Relaxed structures from a DFT study of Ti(HN(CH3)2)(N(CH3)2)(NH2)Cp adsorbed on N/Ti-terminated TiN(100)

They can include metastable forms and reference structures, such as a clean host or a free molecule. Learned potentials proposed many of the starting structures, and made any amorphous part.

A slab (C9H20N63Ti61, net moment 0.6 μB), relaxed in rev-vdW-DF2 with the first 60 atoms held:
153
Lattice="12.3329 0 0 -5.8037 10.882 0 0 0 25" pbc="T T F"
N 0.01 0 6
Ti 7.627 0.363 6
N 2.912 0.726 6
Ti 10.529 1.088 6
N 5.814 1.451 6
Ti 1.098 1.814 6
N 8.716 2.176 6
Ti 4 2.539 6
N -0.715 2.902 6
Ti 6.902 3.265 6
N 2.186 3.627 6
Ti 9.804 3.99 6
N 5.088 4.353 6
Ti 0.373 4.715 6
N 7.99 5.078 6
Ti 3.275 5.441 6
N -1.441 5.804 6
Ti 6.177 6.167 6
N 1.461 6.529 6
Ti -3.255 6.892 6
N 4.363 7.255 6
Ti -0.353 7.617 6
N 7.265 7.98 6
Ti 2.549 8.343 6
N -2.166 8.706 6
Ti 5.451 9.068 6
N 0.736 9.431 6
Ti -3.98 9.794 6
N 3.637 10.156 6
Ti -1.078 10.519 6
Ti 0.01 0 8.115
N 7.627 0.363 8.115
Ti 2.912 0.726 8.115
N 10.529 1.088 8.115
Ti 5.814 1.451 8.115
N 1.098 1.814 8.115
Ti 8.716 2.176 8.115
N 4 2.539 8.115
Ti -0.715 2.902 8.115
N 6.902 3.265 8.115
Ti 2.186 3.627 8.115
N 9.804 3.99 8.115
Ti 5.088 4.353 8.115
N 0.373 4.715 8.115
Ti 7.99 5.078 8.115
N 3.275 5.441 8.115
Ti -1.441 5.804 8.115
N 6.177 6.167 8.115
Ti 1.461 6.529 8.115
N -3.255 6.892 8.115
Ti 4.363 7.255 8.115
N -0.353 7.617 8.115
Ti 7.265 7.98 8.115
N 2.549 8.343 8.115
Ti -2.166 8.706 8.115
N 5.451 9.068 8.115
Ti 0.736 9.431 8.115
N -3.98 9.794 8.115
Ti 3.637 10.156 8.115
N -1.078 10.519 8.115
N 0.007 0.001 10.243
Ti 7.641 0.333 10.23
N 2.912 0.725 10.24
Ti 10.513 1.058 10.227
N 5.819 1.45 10.241
Ti 1.097 1.819 10.215
N 8.717 2.171 10.245
Ti 3.997 2.537 10.22
N -0.718 2.903 10.249
Ti 6.906 3.259 10.219
N 2.186 3.63 10.238
Ti 9.806 3.993 10.219
N 5.086 4.352 10.244
Ti 0.389 4.744 10.231
N 7.992 5.075 10.241
Ti 3.256 5.461 10.231
N -1.436 5.807 10.243
Ti 6.179 6.166 10.215
Ti -3.251 6.886 10.215
Ti -0.32 7.618 10.242
N 7.263 7.983 10.241
N -2.163 8.704 10.241
Ti 5.423 9.075 10.227
Ti -3.984 9.8 10.214
N 3.632 10.15 10.25
Ti -1.066 10.517 10.229
N 1.465 6.537 10.256
N 4.357 7.257 10.265
N 0.739 9.428 10.265
Ti 2.54 8.347 10.387
Ti 0.021 -0.001 12.231
Ti 2.912 0.727 12.233
Ti 5.82 1.465 12.241
Ti 8.713 2.187 12.233
Ti -0.716 2.901 12.232
Ti 2.195 3.614 12.233
Ti 5.096 4.332 12.23
Ti 7.992 5.076 12.236
Ti -1.457 5.803 12.236
Ti 7.284 7.983 12.227
Ti -2.191 8.7 12.224
N 7.625 0.385 12.336
Ti 4.428 7.22 12.28
Ti 0.667 9.482 12.336
N 10.545 1.109 12.366
N 1.097 1.812 12.386
N 4.001 2.54 12.398
N 6.908 3.265 12.392
N 9.805 3.989 12.39
N 0.362 4.692 12.367
N 3.293 5.416 12.352
N 6.185 6.161 12.409
Ti 1.446 6.491 12.399
N -3.257 6.89 12.393
N -0.385 7.617 12.371
N 5.482 9.068 12.383
N -3.981 9.794 12.39
Ti 3.652 10.181 12.404
N -1.106 10.531 12.363
N 2.537 8.334 12.48
Ti 2.557 8.299 14.449
N 3.558 10.129 14.531
H 5.583 0.908 14.591
N 1.491 6.37 14.645
H -0.437 9.128 14.573
H 3.194 5.09 14.736
H 1.628 4.243 14.768
H 5.828 8.199 14.819
H -0.379 5.373 14.861
H -0.473 7.159 14.9
H 2.957 10.868 14.923
H 4.474 10.235 14.973
C 2.165 5.159 15.114
C 0.369 9.675 15.069
C 6.182 0.217 15.19
C 0.134 6.299 15.201
H 4.25 6.497 15.504
N 4.164 7.446 15.89
C 5.515 8.045 15.861
H 2.173 5.087 16.222
C 1.106 9.168 16.209
C 6.954 0.577 16.303
H 0.146 6.253 16.311
H 6.249 7.405 16.38
H 5.486 9.018 16.369
H 7.168 1.594 16.63
H 1.048 8.15 16.589
C 1.58 10.274 16.941
H 2.741 6.807 17.331
C 3.708 7.319 17.293
H 3.587 8.325 17.714
H 4.437 6.759 17.905
H 2.179 10.229 17.851

A slab (C9H20N63Ti61), relaxed in rev-vdW-DF2 with the first 60 atoms held:
153
Lattice="12.3329 0 0 -5.8037 10.882 0 0 0 25" pbc="T T F"
N 0.01 0 6
Ti 7.627 0.363 6
N 2.912 0.726 6
Ti 10.529 1.088 6
N 5.814 1.451 6
Ti 1.098 1.814 6
N 8.716 2.176 6
Ti 4 2.539 6
N -0.715 2.902 6
Ti 6.902 3.265 6
N 2.186 3.627 6
Ti 9.804 3.99 6
N 5.088 4.353 6
Ti 0.373 4.715 6
N 7.99 5.078 6
Ti 3.275 5.441 6
N -1.441 5.804 6
Ti 6.177 6.167 6
N 1.461 6.529 6
Ti -3.255 6.892 6
N 4.363 7.255 6
Ti -0.353 7.617 6
N 7.265 7.98 6
Ti 2.549 8.343 6
N -2.166 8.706 6
Ti 5.451 9.068 6
N 0.736 9.431 6
Ti -3.98 9.794 6
N 3.637 10.156 6
Ti -1.078 10.519 6
Ti 0.01 0 8.115
N 7.627 0.363 8.115
Ti 2.912 0.726 8.115
N 10.529 1.088 8.115
Ti 5.814 1.451 8.115
N 1.098 1.814 8.115
Ti 8.716 2.176 8.115
N 4 2.539 8.115
Ti -0.715 2.902 8.115
N 6.902 3.265 8.115
Ti 2.186 3.627 8.115
N 9.804 3.99 8.115
Ti 5.088 4.353 8.115
N 0.373 4.715 8.115
Ti 7.99 5.078 8.115
N 3.275 5.441 8.115
Ti -1.441 5.804 8.115
N 6.177 6.167 8.115
Ti 1.461 6.529 8.115
N -3.255 6.892 8.115
Ti 4.363 7.255 8.115
N -0.353 7.617 8.115
Ti 7.265 7.98 8.115
N 2.549 8.343 8.115
Ti -2.166 8.706 8.115
N 5.451 9.068 8.115
Ti 0.736 9.431 8.115
N -3.98 9.794 8.115
Ti 3.637 10.156 8.115
N -1.078 10.519 8.115
Ti 7.623 0.363 10.217
N 2.906 0.723 10.24
Ti 10.554 1.071 10.224
N 5.81 1.452 10.24
Ti 1.083 1.787 10.223
N 8.718 2.173 10.239
Ti 3.998 2.536 10.218
N -0.713 2.899 10.232
Ti 6.895 3.264 10.213
N 2.189 3.627 10.249
Ti 9.81 3.987 10.215
N 5.087 4.357 10.247
Ti 0.373 4.71 10.22
N 7.986 5.077 10.235
Ti 3.294 5.469 10.225
N -1.439 5.803 10.24
Ti 6.16 6.192 10.233
N 1.465 6.528 10.239
Ti -3.258 6.892 10.216
Ti -0.348 7.615 10.215
Ti 2.577 8.333 10.222
N -2.169 8.709 10.242
N 0.738 9.429 10.24
Ti -4.01 9.798 10.242
Ti -1.083 10.526 10.214
N 4.368 7.264 10.26
N 7.261 7.984 10.276
N 3.647 10.153 10.269
N -5.797 10.874 10.269
Ti 5.463 9.063 10.389
Ti 2.922 0.726 12.232
Ti 5.814 1.45 12.235
Ti 8.707 2.187 12.222
Ti -0.72 2.918 12.226
Ti 2.187 3.631 12.23
Ti 5.09 4.341 12.234
Ti 7.991 5.05 12.217
Ti -1.436 5.798 12.229
Ti 1.449 6.526 12.224
Ti -2.146 8.71 12.226
Ti 0.72 9.433 12.223
N 10.513 1.103 12.338
N 1.106 1.839 12.347
Ti 7.312 7.953 12.319
N 2.515 8.358 12.339
Ti 3.601 10.183 12.266
Ti 0.011 0.028 12.436
N 7.624 0.364 12.411
N 3.998 2.539 12.393
N 6.901 3.26 12.389
N 9.802 3.986 12.394
N 0.375 4.717 12.391
N 3.264 5.424 12.372
N 6.185 6.134 12.383
N -3.229 6.88 12.351
Ti 4.375 7.235 12.41
N -0.35 7.616 12.393
N -3.949 9.796 12.39
N -1.077 10.52 12.394
N 5.457 9.08 12.529
H 8.128 6.911 14.272
N 4.054 7.529 14.51
H 3.099 7.889 14.492
N -0.07 0.306 14.625
H 10.443 1.438 14.655
H -0.415 2.411 14.655
Ti 5.631 8.956 14.686
H -3.767 10.859 14.686
H 2.117 9.628 14.825
H 1.537 1.664 14.914
C 11.47 1.46 15.043
C 7.501 7.404 15.016
C 1.272 0.614 15.147
H 4.043 6.709 15.117
H 9.713 0.123 15.424
H 5.897 5.917 15.39
H -3.623 9.205 15.459
C 6.385 6.843 15.682
C -4.483 8.595 15.696
C 2.44 9.698 15.874
N 3.852 10.12 15.936
H 11.457 1.594 16.145
H 1.339 0.501 16.249
H 2.322 8.717 16.356
H 1.785 10.424 16.389
C 6.028 7.698 16.748
C 6.937 8.789 16.757
C 4.19 10.423 17.341
H 5.193 7.546 17.429
H 5.201 10.832 17.408
H 6.953 9.612 17.465
H 9.283 0.267 17.776
H 4.142 9.499 17.933

A slab (C9H20N63Ti61, net moment 0.4 μB), relaxed in rev-vdW-DF2 with the first 60 atoms held:
153
Lattice="12.3329 0 0 -5.8037 10.882 0 0 0 25" pbc="T T F"
N 0.01 0 6
Ti 7.627 0.363 6
N 2.912 0.726 6
Ti 10.529 1.088 6
N 5.814 1.451 6
Ti 1.098 1.814 6
N 8.716 2.176 6
Ti 4 2.539 6
N -0.715 2.902 6
Ti 6.902 3.265 6
N 2.186 3.627 6
Ti 9.804 3.99 6
N 5.088 4.353 6
Ti 0.373 4.715 6
N 7.99 5.078 6
Ti 3.275 5.441 6
N -1.441 5.804 6
Ti 6.177 6.167 6
N 1.461 6.529 6
Ti -3.255 6.892 6
N 4.363 7.255 6
Ti -0.353 7.617 6
N 7.265 7.98 6
Ti 2.549 8.343 6
N -2.166 8.706 6
Ti 5.451 9.068 6
N 0.736 9.431 6
Ti -3.98 9.794 6
N 3.637 10.156 6
Ti -1.078 10.519 6
Ti 0.01 0 8.115
N 7.627 0.363 8.115
Ti 2.912 0.726 8.115
N 10.529 1.088 8.115
Ti 5.814 1.451 8.115
N 1.098 1.814 8.115
Ti 8.716 2.176 8.115
N 4 2.539 8.115
Ti -0.715 2.902 8.115
N 6.902 3.265 8.115
Ti 2.186 3.627 8.115
N 9.804 3.99 8.115
Ti 5.088 4.353 8.115
N 0.373 4.715 8.115
Ti 7.99 5.078 8.115
N 3.275 5.441 8.115
Ti -1.441 5.804 8.115
N 6.177 6.167 8.115
Ti 1.461 6.529 8.115
N -3.255 6.892 8.115
Ti 4.363 7.255 8.115
N -0.353 7.617 8.115
Ti 7.265 7.98 8.115
N 2.549 8.343 8.115
Ti -2.166 8.706 8.115
N 5.451 9.068 8.115
Ti 0.736 9.431 8.115
N -3.98 9.794 8.115
Ti 3.637 10.156 8.115
N -1.078 10.519 8.115
N 0.013 0.006 10.242
Ti 7.634 0.363 10.217
N 2.908 0.728 10.242
Ti 10.542 1.115 10.233
N 5.81 1.454 10.245
Ti 1.09 1.851 10.234
N 8.718 2.181 10.239
Ti 3.978 2.554 10.229
Ti 6.905 3.262 10.216
Ti 9.832 3.989 10.237
N 5.088 4.354 10.243
N 7.993 5.077 10.241
Ti 3.254 5.422 10.232
Ti 6.174 6.173 10.215
Ti -3.248 6.891 10.225
N 4.359 7.252 10.241
Ti -0.354 7.605 10.225
N 7.264 7.982 10.242
Ti 2.548 8.341 10.217
N -2.166 8.707 10.237
Ti 5.448 9.07 10.217
N 0.738 9.431 10.24
Ti -3.982 9.793 10.217
N 3.643 10.164 10.245
Ti -1.072 10.519 10.214
N -0.713 2.905 10.256
N 2.184 3.628 10.253
N -1.434 5.8 10.262
N 1.455 6.52 10.263
Ti 0.374 4.693 10.405
Ti 2.921 0.709 12.224
Ti 5.815 1.454 12.234
Ti 8.7 2.178 12.235
Ti 5.099 4.358 12.23
Ti 7.97 5.078 12.226
Ti 4.385 7.259 12.229
Ti 7.267 7.984 12.236
Ti -2.168 8.719 12.232
Ti 0.728 9.451 12.23
Ti 3.636 10.158 12.231
Ti -5.789 10.862 12.231
Ti -1.49 5.84 12.301
Ti 1.493 6.593 12.265
N 7.627 0.366 12.389
N 10.517 1.066 12.364
N 1.107 1.785 12.354
N 4.024 2.527 12.367
Ti -0.736 2.865 12.396
N 6.9 3.267 12.393
Ti 2.216 3.602 12.396
N 9.775 3.996 12.362
N 3.296 5.457 12.384
N 6.177 6.171 12.391
N -3.265 6.904 12.375
N -0.352 7.643 12.352
N 2.553 8.354 12.394
N 5.452 9.069 12.392
N -3.981 9.794 12.39
N -1.076 10.523 12.392
N 0.363 4.741 12.538
Ti 0.35 4.587 14.522
H -2.273 5.795 14.475
N -0.785 2.789 14.629
N 2.169 3.586 14.556
H -1.073 8.245 14.642
H 9.632 1.875 14.696
H 0.842 1.411 14.766
H 9.61 3.664 14.84
H 2.252 7.514 14.84
H 2.241 2.637 14.931
H 2.999 4.085 14.886
H 11.565 0.696 14.995
C 10.162 2.76 15.117
H 3.41 6.189 15.139
C -0.146 1.594 15.202
C -1.523 6.108 15.22
C -1.177 7.491 15.421
C 2.599 6.785 15.586
N 1.48 5.915 15.992
H 10.121 2.635 16.216
H -0.051 1.667 16.305
H 0.716 6.551 16.288
C -1.516 5.504 16.537
H 3.008 7.338 16.452
H -1.856 4.506 16.79
C -0.916 7.699 16.776
H 2.78 4.567 16.991
C 1.854 5.124 17.183
H -0.592 8.638 17.224
H 1.055 4.413 17.431
C -1.133 6.472 17.467
H 2.012 5.784 18.054
H -1.01 6.311 18.537

A slab (C9H20N63Ti61), relaxed in rev-vdW-DF2 with the first 60 atoms held:
153
Lattice="12.3329 0 0 -5.8037 10.882 0 0 0 25" pbc="T T F"
N 0.01 0 6
Ti 7.627 0.363 6
N 2.912 0.726 6
Ti 10.529 1.088 6
N 5.814 1.451 6
Ti 1.098 1.814 6
N 8.716 2.176 6
Ti 4 2.539 6
N -0.715 2.902 6
Ti 6.902 3.265 6
N 2.186 3.627 6
Ti 9.804 3.99 6
N 5.088 4.353 6
Ti 0.373 4.715 6
N 7.99 5.078 6
Ti 3.275 5.441 6
N -1.441 5.804 6
Ti 6.177 6.167 6
N 1.461 6.529 6
Ti -3.255 6.892 6
N 4.363 7.255 6
Ti -0.353 7.617 6
N 7.265 7.98 6
Ti 2.549 8.343 6
N -2.166 8.706 6
Ti 5.451 9.068 6
N 0.736 9.431 6
Ti -3.98 9.794 6
N 3.637 10.156 6
Ti -1.078 10.519 6
Ti 0.01 0 8.115
N 7.627 0.363 8.115
Ti 2.912 0.726 8.115
N 10.529 1.088 8.115
Ti 5.814 1.451 8.115
N 1.098 1.814 8.115
Ti 8.716 2.176 8.115
N 4 2.539 8.115
Ti -0.715 2.902 8.115
N 6.902 3.265 8.115
Ti 2.186 3.627 8.115
N 9.804 3.99 8.115
Ti 5.088 4.353 8.115
N 0.373 4.715 8.115
Ti 7.99 5.078 8.115
N 3.275 5.441 8.115
Ti -1.441 5.804 8.115
N 6.177 6.167 8.115
Ti 1.461 6.529 8.115
N -3.255 6.892 8.115
Ti 4.363 7.255 8.115
N -0.353 7.617 8.115
Ti 7.265 7.98 8.115
N 2.549 8.343 8.115
Ti -2.166 8.706 8.115
N 5.451 9.068 8.115
Ti 0.736 9.431 8.115
N -3.98 9.794 8.115
Ti 3.637 10.156 8.115
N -1.078 10.519 8.115
N 0.013 0.007 10.242
Ti 7.634 0.363 10.217
N 2.908 0.729 10.242
Ti 10.542 1.115 10.233
N 5.81 1.454 10.245
Ti 1.09 1.851 10.235
N 8.718 2.181 10.239
Ti 3.978 2.554 10.229
Ti 6.904 3.262 10.216
Ti 9.833 3.99 10.238
N 5.088 4.354 10.243
N 7.993 5.077 10.241
Ti 3.253 5.422 10.232
Ti 6.174 6.173 10.215
Ti -3.249 6.891 10.225
N 4.359 7.252 10.241
Ti -0.355 7.604 10.226
N 7.264 7.982 10.242
Ti 2.548 8.341 10.217
N -2.166 8.707 10.237
Ti 5.448 9.071 10.217
N 0.738 9.431 10.24
Ti -3.982 9.793 10.217
N 3.643 10.164 10.245
Ti -1.072 10.519 10.214
N -0.713 2.905 10.256
N 2.184 3.628 10.253
N -1.434 5.8 10.263
N 1.454 6.52 10.264
Ti 0.373 4.693 10.407
Ti 2.921 0.71 12.224
Ti 5.816 1.454 12.234
Ti 8.7 2.178 12.235
Ti 5.098 4.358 12.23
Ti 7.969 5.078 12.226
Ti 4.385 7.259 12.229
Ti 7.267 7.984 12.235
Ti -2.169 8.719 12.232
Ti 0.727 9.451 12.23
Ti 3.635 10.157 12.231
Ti -5.789 10.862 12.23
Ti -1.49 5.838 12.305
Ti 1.493 6.593 12.267
N 7.627 0.366 12.39
N 10.517 1.066 12.362
N 1.108 1.785 12.354
N 4.024 2.528 12.366
Ti -0.734 2.867 12.396
N 6.9 3.267 12.393
Ti 2.212 3.604 12.398
N 9.774 3.996 12.363
N 3.296 5.458 12.384
N 6.177 6.171 12.391
N -3.266 6.905 12.374
N -0.353 7.645 12.352
N 2.552 8.354 12.394
N 5.452 9.07 12.392
N -3.981 9.795 12.39
N -1.076 10.523 12.392
N 0.362 4.741 12.53
Ti 0.341 4.593 14.511
H -2.291 5.783 14.467
N -0.78 2.787 14.626
N 2.168 3.606 14.555
H -1.111 8.243 14.637
H 9.647 1.857 14.694
H 0.857 1.422 14.763
H 9.607 3.646 14.835
H 2.225 7.546 14.822
H 2.994 4.116 14.881
H 11.588 0.697 15.002
H 2.24 2.665 14.95
C 10.168 2.748 15.114
H 3.394 6.233 15.131
C -0.13 1.601 15.203
C -1.536 6.098 15.207
C -1.208 7.486 15.413
C 2.574 6.821 15.572
N 1.463 5.94 15.972
H 10.128 2.625 16.214
H -0.032 1.68 16.305
H 0.691 6.569 16.265
H 2.971 7.379 16.441
C -1.523 5.492 16.524
H -1.852 4.49 16.777
C -0.953 7.694 16.768
H 2.776 4.613 16.981
C 1.84 5.156 17.167
H -0.642 8.637 17.219
H 1.051 4.433 17.41
C -1.155 6.462 17.456
H 1.983 5.819 18.038
H -1.033 6.301 18.527
